Relaxed surfaces of Ba2AlTaO6 (Fm-3m)

Miller indices refer to the conventional cell with roughly a = 8.0 Å. A slab's termination, or an adsorbate's site, needn't be the most stable one. Unless it was free, the lattice is the bulk crystal's, which may come from another functional.

A (110) slab (8 Al, 16 Ba, 48 O and 8 Ta atoms), relaxed in r2SCAN:
80
Lattice="7.9739 0 0 0 11.2768 0 0 0 27.1" pbc="T T F"
O 0.046 1.404 7.979
O 0.046 4.23 7.981
O 7.91 7.043 7.979
O 7.91 9.868 7.981
O 5.584 2.816 9.048
O 2.372 8.455 9.048
Ba 6.079 0.163 9.064
Ta 0.287 2.816 9.093
O 2.253 2.814 9.125
Ba 6.08 5.469 9.076
Ba 1.877 5.802 9.064
O 5.704 8.452 9.125
Ta 7.669 8.454 9.093
Ba 1.876 11.108 9.076
Al 3.964 2.816 9.684
Al 3.992 8.454 9.684
O 0.012 1.398 10.705
O 3.937 1.369 10.687
O 0.019 4.232 10.707
O 3.932 4.265 10.683
O 4.019 7.007 10.687
O 7.945 7.037 10.705
O 4.024 9.904 10.683
O 7.938 9.87 10.707
Al 7.969 5.635 12.015
Al 7.961 11.273 12.015
O 5.985 0.015 12.109
Ba 6.063 2.814 12.069
O 5.985 5.615 12.1
O 1.971 5.653 12.109
Ba 1.893 8.452 12.069
O 1.971 11.253 12.1
Ba 1.933 2.817 12.152
Ta 3.971 5.634 12.152
Ba 6.023 8.455 12.152
Ta 3.985 11.273 12.152
O 3.974 1.418 13.523
O 7.969 1.389 13.525
O 3.981 4.21 13.52
O 7.968 4.236 13.528
O 7.961 7.028 13.525
O 3.982 7.056 13.523
O 3.975 9.848 13.52
O 7.962 9.875 13.528
O 1.998 2.831 14.947
O 5.958 2.793 14.939
Ta 7.958 2.812 14.895
Ba 5.92 5.629 14.895
O 1.998 8.431 14.939
O 5.958 8.47 14.947
Ta 7.972 8.45 14.895
Ba 2.036 11.268 14.895
Al 3.982 2.811 15.032
Ba 2.076 5.632 14.979
Al 3.974 8.45 15.032
Ba 5.88 11.271 14.979
O 3.958 1.409 16.343
O 4.006 4.214 16.341
O 3.999 7.048 16.343
O 3.951 9.852 16.341
O 0.032 1.439 16.36
O 7.919 4.181 16.364
O 7.924 7.077 16.36
O 0.037 9.819 16.364
Al 7.951 5.63 17.363
Al 0.005 11.268 17.363
O 6.239 5.632 17.922
O 1.717 11.271 17.922
Ba 5.864 2.644 17.983
Ba 2.093 2.977 17.971
O 1.597 5.63 17.999
Ta 4.274 5.63 17.954
Ba 2.092 8.283 17.983
Ba 5.863 8.615 17.971
Ta 3.682 11.269 17.954
O 6.359 11.268 17.999
O 3.923 1.403 19.069
O 4.033 4.216 19.066
O 4.033 7.042 19.069
O 3.923 9.855 19.066

A (110) slab (4 Al, 8 Ba, 24 O and 4 Ta atoms), relaxed in r2SCAN with the first 20 atoms held:
40
Lattice="5.6384 0 0 0 7.9739 0 0 0 25.6788" pbc="T T F"
Ta 2.819 0 10.719
Ba 0 1.993 10.719
O 2.819 2.01 10.719
Al 2.819 3.987 10.719
Ba 0 5.98 10.719
O 2.819 5.964 10.719
O 1.398 0 12.14
O 4.24 0 12.14
O 1.421 3.987 12.117
O 4.217 3.987 12.117
Al 0 0 13.538
O 0 1.977 13.538
Ba 2.819 1.993 13.538
Ta 0 3.987 13.538
O 0 5.997 13.538
Ba 2.819 5.98 13.538
O 1.398 0 14.936
O 4.24 0 14.936
O 1.421 3.987 14.96
O 4.217 3.987 14.96
Ba 2.819 1.887 7.691
Ba 2.819 6.087 7.691
Al 0 0 8.011
O 0 2.038 7.974
O 0 5.936 7.974
Ta 0 3.987 8.148
O 1.61 3.987 9.118
O 4.028 3.987 9.118
O 1.439 0 9.178
O 4.199 0 9.178
Al 2.819 3.987 16.15
O 2.819 2.052 16.22
O 2.819 5.922 16.22
Ta 2.819 0 16.473
Ba 0 1.956 16.878
Ba 0 6.018 16.878
O 1.399 0 17.665
O 4.24 0 17.665
O 2.125 3.987 17.924
O 3.513 3.987 17.924

A (211) slab (7 Al, 14 Ba, 42 O and 7 Ta atoms), relaxed in r2SCAN:
70
Lattice="5.6384 0 0 0 13.8112 0 0 0 27.2071" pbc="T T F"
O 2.738 10.723 7.468
O 2.739 3.869 7.651
Ba 2.74 1.565 8.17
Ba 2.739 8.165 8.502
O 5.557 1.372 8.767
O 5.558 8.212 8.858
Al 2.739 4.803 9.044
Ta 2.738 11.724 8.968
O 1.245 12.745 9.411
O 4.232 12.745 9.41
O 1.368 5.852 9.5
O 4.11 5.852 9.5
Al 5.558 0.221 10.101
Ba 5.558 3.465 10.157
O 2.739 3.531 10.344
Ta 5.558 6.984 10.298
O 2.739 10.365 10.269
Ba 5.558 10.368 10.415
O 1.334 1.161 11.12
O 4.144 1.16 11.12
O 1.368 8.119 11.181
O 4.11 8.119 11.181
Ta 2.739 2.304 11.91
O 5.558 5.779 11.995
Al 2.739 9.136 12.032
O 5.558 12.637 11.982
Ba 2.739 12.745 12.046
Ba 2.739 5.792 12.063
O 1.318 3.464 12.761
O 4.159 3.464 12.761
O 1.359 10.353 12.758
O 4.119 10.353 12.758
O 2.739 1.138 13.585
Ba 5.558 1.188 13.554
Al 5.558 4.604 13.604
O 2.739 8.07 13.622
Ta 5.558 11.509 13.604
Ba 5.558 8.019 13.653
O 1.318 5.743 14.446
O 4.159 5.743 14.446
O 1.359 12.666 14.449
O 4.119 12.666 14.449
Ba 2.739 3.415 15.145
Al 2.739 0.072 15.175
O 5.558 3.428 15.212
Ba 2.739 10.274 15.161
O 5.558 10.382 15.225
Ta 2.739 6.903 15.297
O 1.368 1.088 16.027
O 4.11 1.088 16.027
O 1.334 8.047 16.087
O 4.144 8.047 16.087
Ba 5.558 12.651 16.792
Ta 5.558 2.223 16.91
O 2.739 5.677 16.863
O 2.739 12.653 16.938
Ba 5.558 5.743 17.051
Al 5.558 8.987 17.106
O 1.368 3.355 17.707
O 4.11 3.355 17.707
O 1.245 10.274 17.796
O 4.232 10.274 17.797
Al 2.739 4.404 18.163
Ta 2.738 11.294 18.239
O 5.558 0.996 18.349
O 5.557 7.836 18.441
Ba 2.739 1.043 18.705
Ba 2.74 7.643 19.038
O 2.739 5.338 19.556
O 2.738 12.295 19.739

A (100) slab (3 Al, 6 Ba, 18 O and 3 Ta atoms), relaxed in r2SCAN:
30
Lattice="5.6384 0 0 0 5.6384 0 0 0 27.7937" pbc="T T F"
O 0 0 7.906
Ba 2.819 0 7.998
Ta 0 0 9.752
O 1.499 1.428 9.823
O 4.14 1.428 9.823
O 1.499 4.211 9.823
O 4.14 4.211 9.823
Al 2.819 2.819 10.107
Ba 0 2.819 11.827
O 0 0 11.883
Ba 2.819 0 11.898
O 2.819 2.819 11.906
Al 0 0 13.897
O 1.401 1.407 13.897
O 4.237 1.407 13.897
Ta 2.819 2.819 13.897
O 1.401 4.231 13.897
O 4.237 4.231 13.897
O 0 0 15.911
Ba 2.819 0 15.896
O 2.819 2.819 15.888
Ba 0 2.819 15.967
Al 2.819 2.819 17.687
Ta 0 0 18.041
O 1.499 1.428 17.971
O 4.14 1.428 17.971
O 1.499 4.211 17.971
O 4.14 4.211 17.971
Ba 2.819 0 19.796
O 0 0 19.888

A (210) slab (6 Al, 12 Ba, 36 O and 6 Ta atoms), relaxed in r2SCAN with the first 24 atoms held:
60
Lattice="7.9739 0 0 -3.987 8.9151 0 0 0 26.5128" pbc="T T F"
O 0 0.015 11.481
Ba -1.993 4.458 11.473
Ba 1.993 4.458 11.473
O 0 8.9 11.466
Al 0 1.783 12.365
O 1.977 1.783 12.365
Ta 3.987 1.783 12.365
O 5.997 1.783 12.365
O 0 6.248 12.35
O 3.987 6.233 12.38
O 0 3.551 13.249
O 3.987 3.581 13.264
Ba -1.993 8.024 13.256
Ba 1.993 8.024 13.256
O 0 0.899 14.133
O -2.01 5.349 14.148
Ta 0 5.349 14.148
O 2.01 5.349 14.148
Al 3.987 5.349 14.148
O 3.987 0.884 14.163
Ba 1.993 2.675 15.039
Ba 5.98 2.675 15.039
O 0 7.147 15.047
O 3.987 7.117 15.032
O 0.155 2.211 7.618
Ba 1.992 6.275 7.988
O 2.451 3.545 8.449
O 5.762 3.43 8.695
O 3.877 7.99 8.849
Ta -0.303 3.425 8.863
O 0.139 8.026 8.878
Ba 2.036 0.708 9.06
Al 4.018 3.719 9.131
O 0.115 5.214 9.35
Ba 5.928 0.704 9.598
O 4.029 5.353 9.745
O -0.025 2.599 10.532
Al -0.004 7.261 10.527
O 4.021 2.653 10.568
O -1.931 7.145 10.596
O 1.972 7.055 10.599
Ta 4.079 7.181 10.565
O 2.015 0.078 15.914
O -0.034 4.479 15.945
O 1.931 8.902 15.917
Ta 3.895 8.867 15.948
O 4.012 4.533 15.98
Al 0.004 8.786 15.986
O -0.042 1.779 16.768
Ba -1.941 6.428 16.915
O 3.872 1.918 17.163
Al -0.031 3.413 17.382
Ba 1.95 6.424 17.453
Ta 4.289 3.707 17.65
O -0.139 8.021 17.635
O 4.097 8.057 17.664
O 6.199 3.702 17.818
O 1.535 3.587 18.064
Ba 1.995 0.857 18.524
O 3.832 4.921 18.895
